Relaxed point defects in InY3O6 (Ia-3)

Each is one defect in a periodic cell, named by the atoms that it adds and removes. Nearby atoms may have rearranged, and its site needn't be the most stable one. Unless it was free, the lattice is the bulk crystal's, which may come from another functional.

In in place of one O atom (In9O47Y24, charge +4, atomic moments summing to 0.7 μB), loosely relaxed in r2SCAN:
80
Lattice="0 0 -10.5074 0 10.5074 0 10.5074 0 0" pbc="T T T"
Y 5.311 2.676 -10.367
Y 10.488 7.881 -10.154
O 1.027 3.715 -9.302
O 6.811 3.984 -9.303
O 1.581 6.5 -9.333
O 6.423 6.961 -9.252
O 3.989 8.694 -9.347
O 8.871 9.246 -9.314
O 9.348 1.614 -9.242
O 3.678 1.237 -9.07
O 9.2 6.423 -8.88
O 1.271 9.336 -8.871
O 6.406 1.292 -8.687
O 3.989 3.899 -8.707
Y 5.039 10.003 -8.086
In 2.173 2.602 -8.035
In 8.036 2.676 -7.92
Y 5.614 5.441 -7.912
In 2.55 7.851 -7.883
Y 10.142 10.461 -7.861
Y 0.287 5.316 -7.848
In 7.949 7.844 -7.847
In 4.925 2.362 -7.496
O 3.965 6.486 -6.898
O 6.596 9.241 -6.863
O 1.316 1.128 -6.833
O 9.178 4.108 -6.834
O 6.276 3.567 -6.47
O 1.569 3.955 -6.45
O 1.163 6.88 -6.509
O 9.36 8.87 -6.502
O 3.73 9.344 -6.477
O 8.898 1.281 -6.427
O 6.852 6.478 -6.403
Y 10.478 2.619 -5.537
Y 5.265 7.865 -5.538
Y 2.612 5.593 -5.263
Y 2.587 0.259 -5.184
Y 7.884 4.924 -5.187
Y 7.916 10.145 -5.23
Y 10.498 7.859 -4.876
Y 5.365 2.675 -4.542
O 3.622 3.967 -4.061
O 8.873 6.513 -4.078
O 1.633 9.218 -4.082
O 6.955 1.258 -4.001
O 1.167 1.589 -3.96
O 9.342 3.631 -3.951
O 4.052 6.88 -3.99
O 6.45 8.865 -3.969
O 4.007 1.142 -3.712
O 1.273 6.407 -3.631
O 9.253 9.327 -3.611
O 6.558 4.108 -3.513
In 2.578 2.631 -2.642
In 7.965 2.599 -2.593
Y 4.855 5.314 -2.624
Y 10.156 5.272 -2.611
In 2.597 7.856 -2.619
In 7.904 7.881 -2.612
Y 5.627 10.436 -2.628
Y 0.352 10.475 -2.604
O 9.247 1.117 -1.589
O 1.269 4.09 -1.622
O 6.518 6.411 -1.644
O 3.969 9.333 -1.646
O 6.447 1.577 -1.267
O 4.054 3.651 -1.274
O 9.327 6.88 -1.261
O 1.177 8.879 -1.253
O 8.86 3.969 -1.152
O 3.588 6.5 -1.179
O 1.68 1.287 -1.132
O 6.881 9.238 -1.146
Y 5.251 7.839 -0.452
Y 10.48 2.62 -0.41
Y 7.915 0.329 -0.004
Y 2.571 4.921 -0.023
Y 7.877 5.62 -0.02
Y 2.596 10.113 -0.018

One O vacancy (In16O95Y48, charge +2), relaxed in r2SCAN:
159
Lattice="-10.5074 -10.5074 0 -10.5074 0 -10.5074 0 -10.5074 -10.5074" pbc="T T T"
O -12.11 -11.768 -19.827
O -14.602 -14.147 -19.741
O -17.085 -16.955 -19.378
In -18.573 -18.32 -18.541
Y -15.432 -15.759 -18.391
In -13.135 -13.141 -18.388
Y -10.847 -10.516 -18.384
O -17.036 -14.588 -17.392
O -14.477 -11.688 -17.39
O -9.102 -9.318 -17.38
O -14.697 -17.491 -17.036
O -19.357 -17.043 -16.963
O -11.665 -12.132 -17.032
O -14.148 -14.53 -16.939
O -12.067 -9.239 -16.917
Y -15.757 -13.133 -16.122
Y -10.498 -7.865 -16.094
Y -13.124 -16.121 -15.774
Y -18.378 -15.395 -15.765
Y -13.127 -10.862 -15.762
Y -7.974 -10.279 -15.688
Y -10.542 -13.17 -15.408
Y -15.639 -18.319 -15.254
O -14.084 -19.743 -14.561
O -17.376 -17.058 -14.603
O -12.15 -14.516 -14.606
O -8.913 -11.819 -14.587
O -14.119 -9.234 -14.588
O -11.685 -17.395 -14.491
O -16.925 -14.145 -14.494
O -14.587 -12.138 -14.493
O -9.339 -8.915 -14.479
O -11.656 -6.883 -14.481
O -6.48 -9.375 -14.351
O -14.477 -16.924 -14.108
O -19.729 -14.6 -14.126
O -9.236 -14.597 -14.136
O -11.78 -11.694 -14.139
In -13.089 -18.406 -13.103
Y -10.866 -15.764 -13.139
Y -16.139 -15.746 -13.119
In -7.881 -13.158 -13.113
In -18.381 -13.134 -13.129
In -13.135 -13.139 -13.14
Y -15.396 -10.504 -13.137
Y -10.181 -10.526 -13.107
Y -4.877 -10.527 -13.136
In -13.135 -7.877 -13.124
In -7.892 -7.883 -13.147
Y -10.86 -5.251 -13.12
O -9.231 -16.929 -12.151
O -6.526 -11.66 -12.16
O -11.758 -19.863 -12.117
O -14.486 -14.613 -12.148
O -17.024 -11.67 -12.116
O -11.776 -9.342 -12.131
O -9.232 -6.433 -12.137
O -11.674 -14.134 -11.788
O -9.33 -12.136 -11.782
O -14.602 -8.885 -11.757
O -4.08 -8.883 -11.784
O -6.425 -6.909 -11.799
O -11.669 -3.63 -11.757
O -12.135 -17.03 -11.68
O -17.39 -14.503 -11.68
O -6.868 -14.483 -11.674
O -19.823 -12.126 -11.744
O -14.128 -11.783 -11.678
O -3.618 -11.771 -11.674
O -8.862 -9.239 -11.701
O -12.132 -6.532 -11.664
Y -10.522 -18.384 -10.893
Y -15.739 -13.164 -10.91
Y -5.242 -13.125 -10.864
Y -10.499 -7.882 -10.864
Y -7.895 -16.084 -10.539
Y -13.127 -15.401 -10.506
Y -18.393 -10.875 -10.501
Y -7.868 -10.857 -10.504
Y -13.117 -10.155 -10.518
Y -2.618 -10.153 -10.491
Y -7.881 -5.627 -10.502
Y -13.136 -4.905 -10.498
Y -10.503 -13.123 -10.156
Y -15.761 -7.889 -10.123
Y -5.241 -7.878 -10.142
Y -10.505 -2.637 -10.137
O -9.422 -17.312 -9.29
O -8.875 -14.472 -9.336
O -16.922 -12.2 -9.276
O -12.127 -11.776 -9.333
O -6.868 -9.23 -9.337
O -14.162 -6.543 -9.321
O -3.614 -6.514 -9.331
O -8.883 -3.998 -9.336
O -14.583 -14.12 -9.238
O -6.411 -12.123 -9.244
O -11.678 -8.881 -9.238
O -1.133 -8.882 -9.224
O -9.336 -6.888 -9.232
O -17.381 -9.263 -9.1
O -11.773 -14.585 -8.886
O -9.23 -11.665 -8.889
O -14.493 -9.369 -8.878
O -3.962 -9.328 -8.871
O -6.515 -6.412 -8.878
O -11.783 -4.087 -8.868
O -9.203 -1.179 -8.85
Y -16.002 -10.732 -8.026
Y -10.167 -15.709 -7.87
In -13.095 -13.153 -7.87
In -7.874 -13.116 -7.883
Y -10.852 -10.507 -7.878
Y -5.601 -10.501 -7.878
In -13.124 -7.901 -7.887
In -7.871 -7.881 -7.873
In -2.606 -7.872 -7.874
Y -10.15 -5.265 -7.881
Y -4.885 -5.246 -7.878
In -7.889 -2.652 -7.881
O -14.436 -11.705 -6.864
O -9.231 -9.335 -6.87
O -11.806 -6.431 -6.882
O -1.247 -6.418 -6.865
O -6.517 -4.025 -6.878
O -9.326 -14.131 -6.512
O -11.646 -12.137 -6.515
O -6.415 -8.877 -6.52
O -4.066 -6.877 -6.523
O -9.329 -3.62 -6.522
O -6.87 -11.774 -6.423
O -12.133 -9.237 -6.421
O -8.886 -6.516 -6.416
O -3.619 -3.984 -6.41
O -6.776 -1.133 -6.438
Y -10.497 -7.887 -5.603
Y -5.216 -2.63 -5.579
Y -13.085 -10.875 -5.234
Y -7.869 -10.148 -5.249
Y -2.616 -5.612 -5.24
Y -7.872 -4.894 -5.246
Y -10.488 -13.135 -4.877
Y -5.242 -7.878 -4.896
O -8.858 -11.779 -4.063
O -6.864 -6.515 -4.08
O -1.614 -3.982 -4.071
O -9.333 -8.881 -3.965
O -6.418 -3.615 -3.976
O -4.053 -1.621 -3.973
O -11.748 -11.677 -3.604
O -6.514 -9.331 -3.622
O -3.971 -6.424 -3.618
Y -10.122 -10.512 -2.612
In -7.864 -7.874 -2.63
Y -5.594 -5.258 -2.62
In -2.605 -2.632 -2.61
O -3.973 -4.082 -1.619
O -6.417 -6.878 -1.243
O -8.839 -9.224 -1.122
